Relaxed structures from a DFT study of interstitial B at the (101) twin boundary in C54 TiSi2

They can include metastable forms and reference structures, such as a clean host or a free molecule. Learned potentials proposed many of the starting structures, and made any amorphous part.

A bicrystal and its third vector (1 B, 112 Si and 56 Ti atoms), relaxed in r2SCAN:
169
Lattice="8.228 4.885 -0.0034 -8.228 4.885 0.0101 -0.0237 0.0197 29.0199" pbc="T T T"
Si 2.455 2.674 0
Ti -3.069 2.873 0.004
Si -0.408 2.875 0.003
Si -6.568 5.116 0.01
Si 1.66 5.115 0
Si -3.705 5.317 0.009
Ti -1.044 5.316 0.011
Si 4.522 5.317 0
Ti 7.183 5.316 0
Ti -3.07 7.759 0.011
Si -0.409 7.76 0.01
Ti 1.039 1.701 1.986
Ti -5.153 4.143 1.989
Si 0.29 4.141 2.041
Ti 3.075 4.143 1.988
Ti 1.04 6.586 1.985
Si 3.824 6.583 2.04
Si 0.289 9.025 2.04
Si -1.758 1.71 2.074
Si -2.356 4.153 2.075
Si 5.872 4.153 2.072
Si -4.403 6.583 2.051
Si -1.757 6.596 2.082
Si -0.31 0.542 4.136
Si -3.804 2.983 4.132
Ti -1.029 2.984 4.137
Si 1.759 2.959 4.103
Si 4.419 2.984 4.136
Si -5.873 5.402 4.111
Ti -3.084 5.428 4.149
Si -0.306 5.429 4.142
Si 2.356 5.401 4.103
Ti 5.145 5.423 4.141
Si 1.759 7.844 4.101
Ti -1.032 7.87 4.15
Si -2.355 1.826 6.211
Si 0.31 1.811 6.191
Si -4.429 4.245 6.191
Si 3.812 4.242 6.207
Si -1.756 4.268 6.204
Ti 1.033 4.251 6.187
Si 6.475 4.268 6.22
Ti -5.145 6.689 6.194
Si -2.366 6.719 6.232
Si 0.312 6.693 6.196
Ti 3.088 6.685 6.185
Ti 1.029 9.135 6.182
Ti -1.017 0.662 8.301
Ti -3.087 3.086 8.293
Si -0.294 3.1 8.273
Si 2.356 3.095 8.261
Si -6.485 5.526 8.275
Si -3.781 5.516 8.251
Ti -1.019 5.524 8.282
Si 1.761 5.526 8.279
Si 4.415 5.539 8.271
Si -0.296 7.975 8.278
Si 2.364 7.968 8.264
Ti 5.147 3.091 8.358
Si -4.592 6.711 10.207
Si 5.972 4.637 10.303
Ti 1.021 1.922 10.361
Si -1.72 2.068 10.362
Ti -5.168 4.335 10.359
Ti 3.132 4.339 10.381
Si -2.425 4.394 10.364
Si 0.326 4.364 10.357
Si -1.578 6.658 10.378
Ti 1.044 6.812 10.359
Si 3.822 6.794 10.358
Si 0.296 9.241 10.354
B -3.098 7.829 10.999
Si 1.725 3.196 12.441
Si -5.899 5.637 12.445
Si 2.353 5.645 12.443
Si 1.731 8.087 12.441
Si -0.309 0.771 12.469
Si -3.848 3.239 12.468
Ti -1.065 3.225 12.516
Ti -3.084 5.705 12.452
Si -0.287 5.655 12.478
Ti 5.145 5.684 12.513
Ti -1.11 8.091 12.461
Si 4.247 3.277 12.752
Ti 3.026 2.048 14.537
Si 0.358 2.051 14.521
Si -2.493 2.233 14.517
Ti -7.215 4.496 14.511
Si -4.525 4.504 14.522
Ti 0.998 4.5 14.511
Si -1.723 4.677 14.506
Si 6.537 4.655 14.505
Si 0.343 6.949 14.513
Ti 3.024 6.958 14.519
Si -2.445 7.08 14.541
Si 3.636 4.541 14.664
Ti -1.093 3.226 16.519
Ti -3.116 5.666 16.548
Ti 5.117 5.668 16.526
Ti -1.092 8.112 16.539
Si -0.332 0.783 16.567
Si -3.868 3.226 16.578
Si 1.704 3.234 16.6
Si 4.373 3.218 16.614
Si -5.918 5.669 16.616
Si -0.338 5.67 16.578
Si 2.289 5.688 16.614
Si 1.709 8.121 16.596
Si -1.802 1.975 18.641
Si -2.405 4.416 18.646
Si 5.823 4.418 18.646
Ti 0.982 1.95 18.666
Ti -5.192 4.391 18.672
Si 0.257 4.39 18.667
Ti 3.034 4.391 18.67
Si -4.477 6.831 18.692
Ti 0.981 6.836 18.666
Si 3.76 6.832 18.669
Si -1.803 6.86 18.654
Si 0.258 9.276 18.668
Ti -1.075 0.687 20.723
Ti -3.132 3.127 20.723
Si -0.357 3.127 20.742
Si 2.316 3.111 20.749
Ti 5.095 3.128 20.723
Ti -1.075 5.57 20.731
Si 1.703 5.553 20.745
Si 4.376 5.569 20.74
Si -0.357 8.012 20.75
Si 2.317 7.995 20.747
Si -6.526 5.553 20.757
Si -3.849 5.568 20.753
Si 0.263 1.844 22.813
Ti 3.039 1.842 22.836
Si -2.41 1.861 22.81
Si -4.473 4.286 22.817
Si -1.799 4.303 22.81
Ti 0.98 4.285 22.836
Si 3.756 4.287 22.814
Si 6.43 4.303 22.806
Si -2.41 6.745 22.817
Si 0.264 6.729 22.813
Ti 3.038 6.727 22.835
Ti 0.981 9.17 22.836
Si -0.355 0.582 24.886
Si -3.853 3.024 24.886
Ti -1.077 3.022 24.886
Si 1.711 2.995 24.916
Si 4.375 3.024 24.883
Si -5.92 5.438 24.926
Si 2.309 5.438 24.916
Ti -3.131 5.465 24.893
Si -0.355 5.467 24.893
Ti 5.097 5.465 24.883
Ti -1.077 7.908 24.893
Si 1.711 7.88 24.916
Si 5.823 4.191 26.949
Si -1.804 1.748 26.952
Ti 0.991 1.74 27.034
Ti -5.2 4.183 27.037
Si -2.404 4.191 26.953
Si 0.243 4.181 26.978
Ti 3.028 4.183 27.033
Si -4.451 6.623 26.988
Si -1.804 6.633 26.959
Ti 0.991 6.625 27.034
Si 3.777 6.623 26.978
Si 0.243 9.066 26.978
Si 2.432 7.578 29.019

A bicrystal and its third vector (112 Si and 56 Ti atoms), relaxed in r2SCAN:
168
Lattice="8.228 4.885 0 -8.228 4.885 0 0 0 28.9669" pbc="T T T"
Si 2.457 2.665 0
Ti -3.069 2.87 0
Si -0.41 2.872 0
Si -6.571 5.108 0
Si 1.657 5.108 0
Si -3.704 5.314 0
Ti -1.045 5.312 0
Si 4.524 5.314 0
Ti 7.183 5.312 0
Si 2.457 7.55 0
Ti -3.069 7.755 0
Si -0.41 7.757 0
Ti 1.039 1.697 1.984
Ti -5.153 4.139 1.984
Si 0.289 4.137 2.042
Ti 3.075 4.139 1.984
Si -4.403 6.58 2.042
Ti 1.039 6.582 1.984
Si 3.825 6.58 2.042
Si 0.289 9.022 2.042
Si -1.757 1.706 2.071
Si -2.357 4.148 2.071
Si 5.871 4.148 2.071
Si -1.757 6.591 2.071
Si -0.307 0.539 4.136
Si -3.807 2.982 4.136
Ti -1.03 2.98 4.136
Si 1.758 2.952 4.102
Si 4.421 2.982 4.136
Si -5.872 5.395 4.102
Ti -3.084 5.422 4.136
Si -0.307 5.424 4.136
Si 2.356 5.395 4.102
Ti 5.144 5.422 4.136
Si 1.758 7.837 4.102
Ti -1.03 7.865 4.136
Si -2.363 1.818 6.214
Si 0.31 1.801 6.206
Si -4.424 4.243 6.206
Ti 1.028 4.242 6.182
Si 3.804 4.243 6.206
Si -1.751 4.261 6.214
Si 6.477 4.261 6.214
Ti -5.142 6.684 6.182
Si -2.363 6.703 6.214
Si 0.31 6.686 6.206
Ti 3.086 6.684 6.182
Ti 1.028 9.127 6.182
Ti -1.028 0.643 8.301
Ti -3.086 3.086 8.301
Si -0.31 3.084 8.278
Si 2.363 3.067 8.27
Ti 5.142 3.086 8.301
Si -6.477 5.509 8.27
Si -3.804 5.527 8.278
Ti -1.028 5.528 8.301
Si 1.751 5.509 8.27
Si 4.424 5.527 8.278
Si -0.31 7.969 8.278
Si 2.363 7.952 8.27
Ti 1.03 1.905 10.347
Ti -5.144 4.348 10.347
Si 0.307 4.346 10.347
Ti 3.084 4.348 10.347
Si -4.421 6.788 10.347
Ti 1.03 6.79 10.347
Si 3.807 6.788 10.347
Si 0.307 9.231 10.347
Si -1.758 1.933 10.382
Si -2.356 4.375 10.382
Si 5.872 4.375 10.382
Si -1.758 6.818 10.382
Si -0.289 0.748 12.442
Si -3.825 3.19 12.442
Si 1.757 3.179 12.413
Si 4.403 3.19 12.442
Si -5.871 5.622 12.413
Si -0.289 5.633 12.442
Si 2.357 5.622 12.413
Si 1.757 8.064 12.413
Ti -1.039 3.188 12.499
Ti -3.075 5.631 12.499
Ti 5.153 5.631 12.499
Ti -1.039 8.073 12.499
Si 0.41 2.013 14.483
Ti 3.069 2.015 14.483
Si -2.457 2.22 14.483
Ti -7.183 4.458 14.483
Si -4.524 4.456 14.483
Ti 1.045 4.458 14.483
Si 3.704 4.456 14.483
Si -1.657 4.662 14.483
Si 6.571 4.662 14.483
Si 0.41 6.899 14.483
Ti 3.069 6.901 14.483
Si -2.457 7.105 14.483
Si -0.289 0.748 16.525
Si -3.825 3.19 16.525
Ti -1.039 3.188 16.467
Si 4.403 3.19 16.525
Ti -3.075 5.631 16.467
Si -0.289 5.633 16.525
Ti 5.153 5.631 16.467
Ti -1.039 8.073 16.467
Si 1.757 3.179 16.554
Si -5.871 5.622 16.554
Si 2.357 5.622 16.554
Si 1.757 8.064 16.554
Si -1.758 1.933 18.585
Ti 1.03 1.905 18.62
Ti -5.144 4.348 18.62
Si 0.307 4.346 18.62
Ti 3.084 4.348 18.62
Si -2.356 4.375 18.585
Si 5.872 4.375 18.585
Si -4.421 6.788 18.62
Si -1.758 6.818 18.585
Ti 1.03 6.79 18.62
Si 3.807 6.788 18.62
Si 0.307 9.231 18.62
Ti -1.028 0.643 20.666
Ti -3.086 3.086 20.666
Si -0.31 3.084 20.689
Si 2.363 3.067 20.697
Ti 5.142 3.086 20.666
Si -6.477 5.509 20.697
Si -3.804 5.527 20.689
Ti -1.028 5.528 20.666
Si 1.751 5.509 20.697
Si 4.424 5.527 20.689
Si -0.31 7.969 20.689
Si 2.363 7.952 20.697
Si -2.363 1.818 22.753
Si 0.31 1.801 22.761
Si -4.424 4.243 22.761
Ti 1.028 4.242 22.785
Si 3.804 4.243 22.761
Si -1.751 4.261 22.753
Si 6.477 4.261 22.753
Ti -5.142 6.684 22.785
Si -2.363 6.703 22.753
Si 0.31 6.686 22.761
Ti 3.086 6.684 22.785
Ti 1.028 9.127 22.785
Si -0.307 0.539 24.83
Si -3.807 2.982 24.83
Ti -1.03 2.98 24.831
Si 4.421 2.982 24.83
Ti -3.084 5.422 24.831
Si -0.307 5.424 24.83
Ti 5.144 5.422 24.831
Ti -1.03 7.865 24.831
Si 1.758 2.952 24.865
Si -5.872 5.395 24.865
Si 2.356 5.395 24.865
Si 1.758 7.837 24.865
Si -1.757 1.706 26.896
Si -2.357 4.148 26.896
Si 0.289 4.137 26.925
Si 5.871 4.148 26.896
Si -4.403 6.58 26.925
Si -1.757 6.591 26.896
Si 3.825 6.58 26.925
Si 0.289 9.022 26.925
Ti 1.039 1.697 26.983
Ti -5.153 4.139 26.983
Ti 3.075 4.139 26.983
Ti 1.039 6.582 26.983

A bicrystal and its third vector (56 Si and 28 Ti atoms), relaxed in r2SCAN:
84
Lattice="8.228 0 0 0 4.885 0 0 0 28.9329" pbc="T T T"
Si 1.657 0.217 0
Si 4.524 0.428 0
Ti 7.182 0.426 0
Si 2.457 2.66 0
Ti 5.16 2.868 0
Si 7.818 2.871 0
Ti 1.036 1.695 1.978
Si 3.826 1.693 2.039
Si 0.288 4.135 2.039
Ti 3.078 4.138 1.978
Si 6.469 1.705 2.068
Si 5.873 4.147 2.068
Si 2.354 0.509 4.094
Ti 5.144 0.537 4.131
Si 7.922 0.539 4.131
Si 1.76 2.952 4.094
Si 4.42 2.981 4.131
Ti 7.198 2.979 4.131
Si 0.31 1.801 6.198
Ti 3.086 1.799 6.174
Si 5.866 1.818 6.207
Ti 1.028 4.241 6.174
Si 3.804 4.243 6.198
Si 6.476 4.26 6.207
Si 1.752 0.625 8.26
Si 4.424 0.642 8.269
Ti 7.2 0.644 8.292
Si 2.362 3.067 8.26
Ti 5.142 3.086 8.292
Si 7.918 3.084 8.269
Ti 1.03 1.906 10.336
Si 3.808 1.904 10.336
Si 0.306 4.346 10.336
Ti 3.084 4.348 10.336
Si 6.468 1.933 10.372
Si 5.874 4.376 10.372
Si 2.355 0.738 12.399
Si 7.94 0.75 12.428
Si 1.759 3.18 12.399
Si 4.402 3.192 12.428
Ti 5.15 0.747 12.489
Ti 7.192 3.19 12.489
Si 0.41 2.014 14.466
Ti 3.068 2.017 14.466
Si 5.771 2.225 14.466
Ti 1.046 4.459 14.466
Si 3.704 4.457 14.466
Si 6.571 4.668 14.466
Ti 5.15 0.747 16.444
Ti 7.192 3.19 16.444
Si 2.355 0.738 16.534
Si 7.94 0.75 16.505
Si 1.759 3.18 16.534
Si 4.402 3.192 16.505
Ti 1.03 1.906 18.597
Si 3.808 1.904 18.597
Si 6.468 1.933 18.561
Si 0.306 4.346 18.597
Ti 3.084 4.348 18.597
Si 5.874 4.376 18.561
Ti 7.2 0.644 20.641
Ti 5.142 3.086 20.641
Si 1.752 0.625 20.673
Si 4.424 0.642 20.664
Si 2.362 3.067 20.673
Si 7.918 3.084 20.664
Si 0.31 1.801 22.735
Si 5.866 1.818 22.726
Si 3.804 4.243 22.735
Si 6.476 4.26 22.726
Ti 3.086 1.799 22.759
Ti 1.028 4.241 22.759
Si 2.354 0.509 24.839
Ti 5.144 0.537 24.802
Si 7.922 0.539 24.802
Si 1.76 2.952 24.839
Si 4.42 2.981 24.802
Ti 7.198 2.979 24.802
Si 3.826 1.693 26.894
Si 6.469 1.705 26.865
Si 0.288 4.135 26.894
Si 5.873 4.147 26.865
Ti 1.036 1.695 26.955
Ti 3.078 4.138 26.955
